Relaxed structures from a DFT study of the 90° Shockley partial in C (Fd-3m)

They can include metastable forms and reference structures, such as a clean host or a free molecule. Learned potentials proposed many of the starting structures, and made any amorphous part.

A clean dipole's atoms and cell (C288), relaxed in r2SCAN:
288
Lattice="12.3639 -12.4029 0.0097 13.8274 12.4029 -0.0127 0 0 5.0343" pbc="T T T"
C 12.921 -10.569 0.016
C 14.334 -10.037 0.017
C 9.909 -8.524 0.013
C 14.276 -8.493 0.012
C 11.361 -7.993 0.012
C 15.7 -7.961 0.009
C 6.919 -6.464 0.012
C 11.339 -6.441 0.01
C 15.689 -6.435 0.008
C 8.394 -5.928 0.004
C 12.799 -5.925 0.009
C 12.82 -4.38 0.008
C 17.148 -4.409 0.007
C 14.287 -3.873 0.007
C 18.595 -3.925 0.018
C 5.402 -3.849 0.004
C 9.898 -3.843 0.006
C 18.633 -2.396 0.027
C 22.825 -2.421 -0.001
C 9.961 -2.289 0.008
C 14.357 -2.329 0.005
C 2.359 -1.815 0.016
C 11.48 -1.79 0.007
C 2.194 -0.247 0.033
C 11.632 -0.245 0.017
C 0.704 0.264 0.015
C 4.98 0.316 0.046
C 13.119 0.26 0.003
C 13.257 1.805 0.005
C 22.368 1.761 0.007
C 4.833 1.892 0.007
C 8.999 1.929 0.018
C 19.258 2.228 0.034
C 14.747 2.313 0.001
C 23.806 2.328 0.005
C 10.433 2.376 0.006
C 19.267 3.814 0.016
C 10.488 3.901 0.005
C 14.819 3.858 0.002
C 20.755 4.349 0.006
C 11.935 4.395 0.003
C 16.304 4.363 0.003
C 7.639 5.947 -0.002
C 11.956 5.926 0.003
C 16.32 5.921 0.002
C 9.081 6.436 0.011
C 13.402 6.44 0
C 17.789 6.442 0.004
C 9.076 7.946 0.024
C 13.383 7.981 -0.001
C 17.768 8.008 -0.002
C 10.502 8.462 -0.003
C 14.821 8.505 -0.002
C 14.756 10.052 -0.002
C 11.854 10.542 -0.011
C 20.075 -1.935 0.115
C 8.778 0.446 0.174
C 20.404 -0.455 0.409
C 7.274 0.457 0.843
C 21.896 -0.447 1.088
C 6.947 1.944 1.139
C 7.662 -3.815 1.234
C 7.675 -2.234 1.204
C 9.265 -1.741 1.25
C 18.101 -0.319 1.232
C 15.299 0.241 1.24
C 24.737 0.244 1.248
C 8.328 2.475 1.249
C 5.482 4.458 1.231
C 10.747 -10.588 1.27
C 12.173 -10.052 1.273
C 12.106 -8.505 1.271
C 16.425 -8.47 1.262
C 9.146 -8.028 1.271
C 13.543 -7.982 1.27
C 9.128 -6.451 1.266
C 13.525 -6.44 1.268
C 17.842 -6.439 1.255
C 19.285 -5.956 1.265
C 6.179 -5.94 1.27
C 10.603 -5.927 1.268
C 14.971 -5.925 1.266
C 19.292 -4.456 1.277
C 10.619 -4.366 1.267
C 14.993 -4.391 1.265
C 6.17 -4.348 1.26
C 20.722 -3.968 1.313
C 12.104 -3.86 1.268
C 16.446 -3.893 1.264
C 16.507 -2.356 1.261
C 3.129 -2.322 1.275
C 12.174 -2.314 1.268
C 17.957 -1.88 1.269
C 22.117 -1.944 1.26
C 4.589 -1.762 1.283
C 13.665 -1.808 1.263
C 13.802 -0.263 1.256
C 4.436 -0.2 1.343
C 9.518 -0.19 1.312
C 2.89 0.292 1.304
C 10.976 0.282 1.283
C 19.904 1.697 1.335
C 11.104 1.831 1.269
C 15.451 1.784 1.254
C 2.711 1.855 1.269
C 21.535 2.218 1.27
C 12.569 2.329 1.265
C 16.98 2.276 1.255
C 4.1 2.403 1.26
C 17.033 3.834 1.26
C 21.492 3.817 1.262
C 12.639 3.871 1.262
C 8.348 3.96 1.258
C 18.529 4.338 1.274
C 9.786 4.425 1.263
C 14.105 4.379 1.261
C 9.801 5.936 1.268
C 14.127 5.924 1.26
C 18.534 5.923 1.264
C 11.238 6.44 1.262
C 15.587 6.44 1.259
C 11.225 7.966 1.261
C 15.566 7.994 1.258
C 12.649 8.492 1.257
C 17.021 8.527 1.258
C 12.59 10.033 1.251
C 14.001 10.566 1.254
C 13.852 12.137 1.254
C 20.719 -2.472 1.35
C 19.553 0.157 1.469
C 7.372 -0.159 2.317
C 22.489 0.197 2.442
C 6.206 2.47 2.435
C 12.924 -10.569 2.531
C 14.335 -10.035 2.534
C 9.904 -8.529 2.527
C 14.276 -8.494 2.529
C 11.359 -7.996 2.528
C 15.7 -7.968 2.525
C 6.918 -6.465 2.528
C 11.338 -6.443 2.526
C 15.687 -6.442 2.524
C 8.391 -5.925 2.521
C 12.798 -5.926 2.526
C 17.124 -5.938 2.518
C 12.82 -4.381 2.525
C 17.139 -4.428 2.523
C 8.396 -4.34 2.512
C 18.577 -3.962 2.527
C 14.286 -3.873 2.523
C 5.433 -3.819 2.524
C 9.892 -3.837 2.526
C 18.597 -2.477 2.537
C 22.825 -2.405 2.526
C 9.945 -2.278 2.531
C 14.356 -2.331 2.52
C 5.39 -2.221 2.515
C 2.351 -1.817 2.529
C 11.474 -1.786 2.532
C 15.821 -1.833 2.517
C 7.022 -1.699 2.451
C 15.949 -0.284 2.502
C 24.035 -0.294 2.482
C 2.188 -0.247 2.538
C 11.626 -0.243 2.546
C 17.407 0.188 2.474
C 0.709 0.264 2.522
C 13.123 0.261 2.53
C 17.66 1.738 2.536
C 13.26 1.805 2.523
C 22.336 1.76 2.502
C 4.808 1.941 2.526
C 8.968 1.878 2.517
C 14.752 2.311 2.518
C 23.796 2.319 2.511
C 10.418 2.353 2.524
C 10.479 3.891 2.522
C 14.821 3.858 2.518
C 6.203 3.966 2.472
C 20.755 4.346 2.526
C 11.932 4.388 2.521
C 16.306 4.363 2.519
C 7.633 4.454 2.509
C 11.954 5.923 2.52
C 16.323 5.924 2.517
C 7.64 5.954 2.52
C 9.083 6.437 2.531
C 13.4 6.438 2.518
C 17.797 6.448 2.52
C 9.079 7.942 2.545
C 13.382 7.98 2.516
C 17.779 8.025 2.515
C 10.5 8.467 2.524
C 14.819 8.503 2.515
C 14.752 10.05 2.513
C 11.85 10.546 2.507
C 19.978 -1.946 2.647
C 8.825 0.317 2.553
C 19.25 2.231 2.582
C 19.263 3.812 2.551
C 5.029 0.445 2.698
C 19.651 -0.46 2.943
C 6.521 0.453 3.376
C 18.148 -0.449 3.612
C 21.945 -0.319 3.739
C 6.85 1.932 3.671
C 10.738 -10.59 3.783
C 12.169 -10.054 3.788
C 12.104 -8.507 3.787
C 16.423 -8.465 3.788
C 9.157 -8.011 3.787
C 13.542 -7.984 3.787
C 9.136 -6.444 3.782
C 13.523 -6.442 3.785
C 17.844 -6.439 3.774
C 6.178 -5.941 3.786
C 10.605 -5.923 3.784
C 14.969 -5.928 3.783
C 19.286 -5.949 3.788
C 6.17 -4.352 3.78
C 10.621 -4.366 3.783
C 14.99 -4.397 3.783
C 19.293 -4.446 3.796
C 20.727 -3.958 3.819
C 12.106 -3.86 3.783
C 16.437 -3.904 3.781
C 7.658 -3.816 3.77
C 16.492 -2.379 3.779
C 3.119 -2.331 3.781
C 12.178 -2.315 3.784
C 7.667 -2.231 3.752
C 17.926 -1.931 3.768
C 22.092 -1.894 3.779
C 4.557 -1.763 3.779
C 13.668 -1.808 3.78
C 9.226 -1.741 3.809
C 13.806 -0.262 3.782
C 4.287 -0.193 3.841
C 15.293 0.242 3.769
C 24.731 0.245 3.753
C 2.84 0.286 3.806
C 10.928 0.288 3.818
C 11.095 1.831 3.788
C 15.445 1.788 3.779
C 2.707 1.858 3.786
C 12.568 2.327 3.781
C 16.964 2.286 3.777
C 21.583 2.29 3.792
C 4.1 2.418 3.786
C 8.292 2.394 3.759
C 17.027 3.841 3.78
C 21.524 3.847 3.782
C 8.33 3.923 3.767
C 12.638 3.87 3.779
C 18.524 4.347 3.792
C 9.777 4.407 3.779
C 14.105 4.377 3.777
C 5.485 4.455 3.752
C 9.795 5.926 3.784
C 14.126 5.923 3.776
C 18.531 5.926 3.782
C 11.236 6.433 3.778
C 15.586 6.438 3.776
C 11.225 7.959 3.777
C 15.564 7.991 3.773
C 12.649 8.491 3.773
C 17.016 8.522 3.773
C 12.591 10.035 3.769
C 14.004 10.567 3.77
C 13.857 12.137 3.76
C 20.717 -2.452 3.852
C 9.372 -0.195 3.858
C 20.128 1.723 3.857
C 20.496 0.176 3.989
C 6.429 -0.178 4.831
C 17.13 -5.929 5.036
C 8.401 -4.35 5.028
C 5.342 -2.293 5.028
C 15.83 -1.834 5.032
C 6.797 -1.725 4.963
C 15.998 -0.291 5.002
C 24.085 -0.288 5.013
C 17.553 0.193 4.962
C 22.638 0.19 4.979
C 17.699 1.739 5.011
C 6.208 2.45 4.968
C 6.198 3.955 5.001
C 7.632 4.444 5.024

A clean dipole's atoms and cell (C288), relaxed in r2SCAN:
288
Lattice="12.3561 -12.4044 0.0001 13.7967 12.4044 0 0 0 5.0343" pbc="T T T"
C 10.82 -8.51 0.035
C 15.159 -8.484 0.035
C 12.264 -7.985 0.026
C 16.574 -7.948 0.023
C 7.836 -6.45 0.013
C 12.243 -6.438 0.001
C 4.875 -4.361 0.027
C 6.354 -3.8 0.022
C 6.326 -2.198 0.034
C 20.198 2.205 0.034
C 20.17 3.808 0.022
C 21.648 4.369 0.027
C 14.28 6.445 0.001
C 18.688 6.457 0.013
C 9.95 7.955 0.023
C 14.259 7.993 0.026
C 11.365 8.491 0.035
C 15.703 8.517 0.035
C 13.814 -10.56 0.071
C 10.889 -10.058 0.062
C 20.842 -1.955 0.097
C 3.275 -1.796 0.078
C 24.914 -0.268 0.104
C 3.101 -0.231 0.134
C 23.423 0.238 0.134
C 1.61 0.276 0.104
C 23.249 1.804 0.078
C 5.682 1.962 0.097
C 2.861 2.38 0.07
C 11.307 10.032 0.07
C 15.635 10.065 0.062
C 12.71 10.568 0.071
C 20.603 -0.458 0.35
C 5.921 0.465 0.35
C 19.035 -0.458 0.923
C 7.489 0.465 0.923
C 10.332 -0.232 1.135
C 16.192 0.24 1.135
C 18.716 -6.434 1.231
C 15.851 -5.921 1.247
C 20.164 -4.467 1.235
C 11.533 -4.372 1.228
C 15.872 -4.394 1.222
C 13.007 -3.861 1.219
C 17.314 -3.908 1.208
C 8.592 -3.823 1.226
C 17.367 -2.381 1.177
C 8.635 -2.257 1.188
C 13.078 -2.316 1.195
C 18.799 -1.949 1.151
C 10.175 -1.773 1.183
C 14.557 -1.807 1.185
C 14.694 -0.262 1.163
C 11.83 0.27 1.163
C 11.966 1.814 1.185
C 16.348 1.781 1.183
C 7.725 1.956 1.151
C 13.445 2.324 1.195
C 17.889 2.264 1.188
C 9.157 2.389 1.177
C 17.932 3.83 1.226
C 9.21 3.915 1.208
C 13.516 3.868 1.219
C 10.651 4.401 1.221
C 14.991 4.379 1.228
C 6.359 4.475 1.234
C 10.673 5.928 1.247
C 7.807 6.441 1.231
C 11.648 -10.574 1.328
C 13.069 -10.044 1.321
C 8.609 -8.541 1.295
C 13.003 -8.499 1.293
C 10.07 -8 1.286
C 14.431 -7.975 1.285
C 10.048 -6.44 1.262
C 14.414 -6.436 1.258
C 7.097 -5.925 1.271
C 11.514 -5.922 1.253
C 7.097 -4.33 1.267
C 21.587 -3.953 1.289
C 4.118 -3.856 1.295
C 21.555 -2.44 1.338
C 4.055 -2.299 1.324
C 22.929 -1.867 1.343
C 5.519 -1.712 1.344
C 21.005 1.72 1.344
C 3.595 1.874 1.343
C 22.468 2.306 1.324
C 4.968 2.447 1.338
C 4.936 3.961 1.289
C 19.426 4.337 1.267
C 15.01 5.93 1.253
C 19.426 5.933 1.271
C 12.11 6.443 1.258
C 16.476 6.447 1.262
C 12.093 7.982 1.285
C 16.454 8.007 1.286
C 13.521 8.506 1.293
C 13.455 10.052 1.321
C 14.876 10.581 1.328
C 0.929 -0.254 1.355
C 22.75 -0.303 1.421
C 3.774 0.31 1.421
C 25.595 0.262 1.355
C 5.284 -0.152 1.517
C 21.24 0.159 1.517
C 8.131 -0.152 2.275
C 18.392 0.16 2.275
C 15.243 -2.329 2.447
C 12.382 -1.796 2.449
C 16.704 -1.839 2.426
C 7.917 -1.703 2.434
C 12.515 -0.252 2.428
C 16.87 -0.294 2.366
C 9.654 0.301 2.366
C 14.009 0.26 2.428
C 18.607 1.71 2.434
C 9.82 1.847 2.426
C 14.142 1.803 2.449
C 11.281 2.336 2.447
C 12.264 -7.985 2.544
C 16.574 -7.948 2.541
C 7.836 -6.45 2.53
C 12.243 -6.438 2.518
C 16.564 -6.431 2.512
C 9.31 -5.922 2.515
C 13.694 -5.921 2.509
C 18 -5.934 2.49
C 4.875 -4.361 2.544
C 9.322 -4.353 2.491
C 13.717 -4.379 2.484
C 18.012 -4.431 2.475
C 19.451 -3.975 2.476
C 10.814 -3.851 2.479
C 15.174 -3.871 2.474
C 6.354 -3.8 2.54
C 19.464 -2.491 2.46
C 10.879 -2.303 2.451
C 15.645 2.311 2.451
C 7.06 2.499 2.46
C 20.17 3.808 2.54
C 11.35 3.878 2.474
C 15.71 3.858 2.479
C 7.073 3.982 2.476
C 8.511 4.438 2.475
C 12.807 4.386 2.484
C 17.202 4.36 2.491
C 21.648 4.369 2.544
C 8.524 5.941 2.49
C 12.83 5.929 2.509
C 17.214 5.929 2.515
C 9.959 6.439 2.512
C 14.28 6.445 2.518
C 18.688 6.457 2.53
C 9.95 7.955 2.541
C 14.259 7.993 2.543
C 13.814 -10.56 2.589
C 10.889 -10.058 2.58
C 10.82 -8.51 2.552
C 15.159 -8.484 2.552
C 6.326 -2.198 2.551
C 20.842 -1.955 2.614
C 3.275 -1.796 2.595
C 24.914 -0.268 2.621
C 1.61 0.276 2.621
C 23.249 1.804 2.595
C 5.682 1.962 2.614
C 20.198 2.205 2.551
C 2.861 2.38 2.587
C 11.365 8.491 2.552
C 15.703 8.517 2.552
C 11.307 10.032 2.587
C 15.635 10.065 2.58
C 12.71 10.568 2.588
C 3.101 -0.231 2.652
C 23.423 0.238 2.652
C 20.603 -0.458 2.867
C 5.921 0.465 2.867
C 19.035 -0.458 3.441
C 7.489 0.465 3.441
C 18.716 -6.434 3.748
C 11.533 -4.372 3.745
C 15.872 -4.394 3.739
C 13.007 -3.861 3.737
C 17.314 -3.908 3.725
C 8.592 -3.823 3.743
C 17.367 -2.381 3.695
C 8.635 -2.257 3.705
C 13.078 -2.316 3.713
C 18.799 -1.949 3.668
C 10.175 -1.773 3.7
C 14.557 -1.807 3.703
C 14.694 -0.262 3.68
C 10.332 -0.232 3.652
C 16.192 0.24 3.652
C 11.83 0.27 3.68
C 11.966 1.814 3.703
C 16.348 1.781 3.7
C 7.725 1.956 3.668
C 13.445 2.324 3.713
C 17.889 2.264 3.705
C 9.157 2.389 3.695
C 17.932 3.83 3.743
C 9.21 3.915 3.725
C 13.516 3.868 3.737
C 10.651 4.401 3.739
C 14.991 4.379 3.745
C 7.807 6.441 3.748
C 11.648 -10.574 3.845
C 13.069 -10.044 3.838
C 8.609 -8.541 3.812
C 13.003 -8.499 3.81
C 10.07 -8 3.803
C 14.431 -7.975 3.802
C 10.048 -6.44 3.78
C 14.414 -6.436 3.775
C 7.097 -5.925 3.788
C 11.514 -5.922 3.77
C 15.851 -5.921 3.764
C 20.164 -4.467 3.752
C 7.097 -4.33 3.784
C 21.587 -3.953 3.807
C 4.118 -3.856 3.812
C 4.055 -2.299 3.841
C 22.468 2.306 3.841
C 4.936 3.961 3.807
C 19.426 4.337 3.784
C 6.359 4.475 3.752
C 10.673 5.928 3.764
C 15.01 5.93 3.77
C 19.426 5.933 3.788
C 12.11 6.443 3.775
C 16.476 6.447 3.78
C 12.093 7.982 3.802
C 16.454 8.007 3.803
C 13.521 8.506 3.81
C 13.455 10.052 3.838
C 14.876 10.581 3.845
C 21.555 -2.44 3.855
C 22.929 -1.867 3.86
C 5.519 -1.712 3.861
C 0.929 -0.254 3.873
C 22.75 -0.303 3.938
C 3.774 0.31 3.938
C 25.595 0.262 3.873
C 21.005 1.72 3.861
C 3.595 1.874 3.86
C 4.968 2.447 3.855
C 5.284 -0.152 4.034
C 21.24 0.159 4.034
C 8.131 -0.152 4.792
C 18.392 0.16 4.792
C 16.704 -1.839 4.943
C 12.515 -0.252 4.945
C 16.87 -0.294 4.884
C 9.654 0.301 4.884
C 14.009 0.26 4.945
C 9.82 1.847 4.943
C 16.564 -6.431 5.029
C 9.31 -5.922 5.032
C 13.694 -5.921 5.026
C 18 -5.934 5.008
C 9.322 -4.353 5.008
C 13.717 -4.379 5.001
C 18.012 -4.431 4.992
C 19.451 -3.975 4.993
C 10.814 -3.851 4.997
C 15.174 -3.871 4.991
C 19.464 -2.491 4.977
C 10.879 -2.303 4.968
C 15.243 -2.329 4.964
C 12.382 -1.796 4.966
C 7.917 -1.703 4.951
C 18.607 1.71 4.951
C 14.142 1.803 4.966
C 11.281 2.336 4.964
C 15.645 2.311 4.968
C 7.06 2.499 4.977
C 11.35 3.878 4.991
C 15.71 3.858 4.996
C 7.073 3.982 4.993
C 8.511 4.438 4.992
C 12.807 4.386 5.001
C 17.202 4.36 5.008
C 8.524 5.941 5.008
C 12.83 5.929 5.026
C 17.214 5.929 5.032
C 9.959 6.439 5.029

A clean dipole's atoms and cell (C288), relaxed in r2SCAN:
288
Lattice="12.356 -12.4044 0.0001 13.7969 12.4044 0 0 0 5.0343" pbc="T T T"
C 11.179 -8.513 0.036
C 15.517 -8.487 0.037
C 8.21 -8.039 0.029
C 12.623 -7.989 0.028
C 16.932 -7.951 0.025
C 8.194 -6.454 0.015
C 12.602 -6.441 0.003
C 5.234 -4.365 0.029
C 6.712 -3.804 0.024
C 6.684 -2.201 0.036
C 20.556 2.201 0.036
C 20.529 3.804 0.024
C 14.639 6.442 0.002
C 19.046 6.454 0.015
C 10.308 7.951 0.025
C 14.618 7.989 0.028
C 11.723 8.488 0.037
C 16.062 8.514 0.036
C 14.172 -10.564 0.073
C 11.247 -10.062 0.064
C 21.2 -1.959 0.099
C 3.633 -1.8 0.08
C 25.272 -0.272 0.105
C 3.459 -0.234 0.136
C 23.782 0.235 0.136
C 1.968 0.272 0.105
C 23.607 1.8 0.08
C 6.04 1.959 0.099
C 3.219 2.376 0.072
C 11.666 10.028 0.072
C 15.993 10.062 0.064
C 13.068 10.564 0.073
C 20.961 -0.462 0.351
C 6.279 0.462 0.351
C 19.393 -0.461 0.925
C 7.847 0.461 0.925
C 10.69 -0.236 1.137
C 16.551 0.236 1.137
C 16.209 -5.924 1.248
C 20.523 -4.471 1.236
C 11.892 -4.375 1.229
C 16.231 -4.397 1.223
C 13.366 -3.865 1.221
C 17.673 -3.911 1.21
C 8.95 -3.826 1.228
C 17.725 -2.385 1.179
C 8.993 -2.261 1.189
C 13.437 -2.32 1.197
C 19.157 -1.952 1.152
C 10.534 -1.777 1.185
C 14.916 -1.81 1.187
C 15.052 -0.266 1.165
C 12.188 0.266 1.165
C 12.325 1.811 1.187
C 16.707 1.777 1.185
C 8.083 1.953 1.152
C 13.804 2.32 1.197
C 18.248 2.261 1.189
C 9.515 2.385 1.179
C 18.291 3.826 1.228
C 9.568 3.911 1.21
C 13.875 3.865 1.221
C 11.01 4.397 1.223
C 15.349 4.376 1.229
C 6.718 4.471 1.236
C 11.031 5.925 1.248
C 6.719 5.967 1.233
C 8.166 6.437 1.233
C 12.006 -10.577 1.329
C 13.427 -10.048 1.322
C 8.967 -8.544 1.296
C 13.361 -8.502 1.294
C 10.428 -8.004 1.287
C 14.789 -7.978 1.287
C 10.406 -6.444 1.264
C 14.772 -6.44 1.259
C 7.456 -5.929 1.273
C 11.872 -5.926 1.254
C 7.456 -4.333 1.269
C 4.477 -3.86 1.296
C 21.914 -2.444 1.339
C 4.414 -2.303 1.325
C 23.287 -1.871 1.345
C 5.877 -1.716 1.345
C 21.363 1.716 1.345
C 3.953 1.871 1.345
C 22.827 2.303 1.325
C 5.327 2.444 1.339
C 5.295 3.957 1.291
C 19.785 4.333 1.269
C 15.368 5.926 1.254
C 19.785 5.929 1.273
C 12.468 6.44 1.259
C 16.834 6.444 1.264
C 12.451 7.978 1.287
C 16.813 8.004 1.287
C 9.59 8.447 1.291
C 13.879 8.502 1.294
C 13.813 10.048 1.322
C 15.235 10.577 1.329
C 12.156 -12.146 1.357
C 1.287 -0.258 1.357
C 23.109 -0.306 1.422
C 4.132 0.307 1.422
C 5.642 -0.155 1.518
C 21.599 0.156 1.518
C 8.49 -0.156 2.277
C 18.751 0.156 2.277
C 15.602 -2.332 2.449
C 17.062 -1.843 2.428
C 8.276 -1.707 2.436
C 12.873 -0.256 2.43
C 17.228 -0.297 2.368
C 10.012 0.297 2.368
C 14.367 0.256 2.43
C 18.965 1.707 2.436
C 10.178 1.843 2.428
C 11.639 2.332 2.448
C 8.21 -8.039 2.546
C 12.623 -7.989 2.545
C 16.932 -7.951 2.542
C 8.194 -6.454 2.532
C 12.602 -6.441 2.52
C 16.923 -6.435 2.513
C 9.668 -5.926 2.517
C 14.053 -5.925 2.511
C 18.358 -5.938 2.492
C 5.234 -4.365 2.546
C 9.68 -4.357 2.492
C 14.076 -4.383 2.486
C 18.371 -4.435 2.477
C 19.81 -3.978 2.478
C 11.172 -3.855 2.481
C 15.532 -3.874 2.475
C 6.712 -3.804 2.541
C 19.822 -2.495 2.462
C 11.237 -2.307 2.453
C 12.74 -1.799 2.45
C 14.501 1.8 2.45
C 16.003 2.307 2.453
C 7.418 2.495 2.462
C 20.529 3.804 2.541
C 11.708 3.875 2.475
C 16.069 3.855 2.481
C 7.431 3.978 2.478
C 8.87 4.435 2.477
C 13.165 4.383 2.486
C 17.56 4.357 2.492
C 8.882 5.938 2.492
C 13.188 5.925 2.511
C 17.572 5.926 2.516
C 10.318 6.435 2.513
C 14.639 6.442 2.52
C 19.046 6.454 2.532
C 10.308 7.951 2.542
C 14.618 7.989 2.545
C 14.172 -10.564 2.59
C 11.247 -10.062 2.581
C 11.179 -8.513 2.554
C 15.517 -8.487 2.554
C 6.684 -2.201 2.553
C 21.2 -1.959 2.616
C 3.633 -1.8 2.597
C 25.272 -0.272 2.622
C 1.968 0.272 2.622
C 23.607 1.8 2.597
C 6.04 1.959 2.616
C 20.556 2.201 2.553
C 3.219 2.376 2.589
C 11.723 8.488 2.554
C 16.062 8.514 2.554
C 11.666 10.028 2.589
C 15.993 10.062 2.581
C 13.068 10.564 2.59
C 3.459 -0.234 2.653
C 23.782 0.235 2.653
C 20.961 -0.461 2.868
C 6.279 0.462 2.868
C 19.394 -0.461 3.442
C 7.847 0.462 3.442
C 11.892 -4.375 3.746
C 16.231 -4.397 3.74
C 13.366 -3.865 3.738
C 17.673 -3.911 3.727
C 8.95 -3.826 3.745
C 17.725 -2.385 3.696
C 8.993 -2.261 3.706
C 13.437 -2.32 3.714
C 19.158 -1.952 3.669
C 10.534 -1.777 3.702
C 14.916 -1.81 3.704
C 15.052 -0.266 3.682
C 10.69 -0.236 3.654
C 16.551 0.236 3.654
C 12.188 0.266 3.682
C 12.325 1.811 3.704
C 16.707 1.777 3.702
C 8.083 1.953 3.669
C 13.804 2.32 3.714
C 18.248 2.261 3.706
C 9.515 2.385 3.696
C 18.291 3.827 3.745
C 9.568 3.911 3.727
C 13.875 3.865 3.738
C 11.01 4.397 3.74
C 15.349 4.376 3.746
C 6.719 5.967 3.75
C 8.166 6.437 3.75
C 12.006 -10.577 3.846
C 13.427 -10.048 3.84
C 8.967 -8.544 3.814
C 13.361 -8.502 3.812
C 10.428 -8.004 3.804
C 14.789 -7.978 3.804
C 10.406 -6.444 3.781
C 14.772 -6.44 3.776
C 7.456 -5.929 3.79
C 11.872 -5.926 3.771
C 16.209 -5.924 3.766
C 20.523 -4.471 3.753
C 7.456 -4.333 3.786
C 4.477 -3.86 3.813
C 4.414 -2.303 3.843
C 22.827 2.303 3.843
C 5.295 3.957 3.808
C 19.785 4.334 3.786
C 6.718 4.471 3.753
C 11.031 5.925 3.765
C 15.368 5.926 3.771
C 19.785 5.929 3.79
C 12.468 6.44 3.776
C 16.834 6.444 3.781
C 12.451 7.978 3.804
C 16.813 8.004 3.804
C 9.59 8.448 3.808
C 13.879 8.502 3.812
C 13.813 10.048 3.839
C 15.234 10.577 3.846
C 12.156 -12.146 3.874
C 21.914 -2.444 3.856
C 23.287 -1.871 3.862
C 5.877 -1.716 3.863
C 1.287 -0.258 3.874
C 23.109 -0.306 3.94
C 4.132 0.307 3.94
C 21.363 1.716 3.862
C 3.953 1.871 3.862
C 5.327 2.444 3.857
C 5.642 -0.155 4.035
C 21.599 0.155 4.035
C 8.49 -0.156 4.794
C 18.751 0.156 4.794
C 17.062 -1.843 4.945
C 12.873 -0.256 4.947
C 17.228 -0.297 4.885
C 10.012 0.297 4.885
C 14.367 0.256 4.947
C 10.178 1.843 4.945
C 16.923 -6.435 5.031
C 9.668 -5.926 5.034
C 14.053 -5.925 5.028
C 18.358 -5.938 5.009
C 9.68 -4.357 5.009
C 14.076 -4.383 5.003
C 18.371 -4.435 4.994
C 19.81 -3.978 4.995
C 11.172 -3.855 4.998
C 15.532 -3.874 4.992
C 19.822 -2.495 4.979
C 11.237 -2.307 4.97
C 15.602 -2.332 4.966
C 12.74 -1.799 4.968
C 8.276 -1.707 4.953
C 18.965 1.707 4.953
C 14.501 1.8 4.968
C 11.639 2.332 4.966
C 16.003 2.307 4.97
C 7.418 2.495 4.979
C 11.708 3.875 4.992
C 16.069 3.855 4.998
C 7.431 3.978 4.995
C 8.87 4.435 4.994
C 13.165 4.383 5.003
C 17.56 4.357 5.009
C 8.882 5.938 5.009
C 13.188 5.925 5.028
C 17.572 5.926 5.034
C 10.318 6.435 5.031

The stacking fault alone (C12), relaxed in r2SCAN:
{"group": "R-3m", "cell": {"a": 2.517, "c": 37.166}, "sites": [["C", "6c", 0, 0, 0.0622], ["C", "6c", 0, 0, 0.1036], ["C", "6c", 0, 0, 0.1737], ["C", "6c", 0, 0, 0.2158], ["C", "6c", 0, 0, 0.3402], ["C", "6c", 0, 0, 0.3817]]}
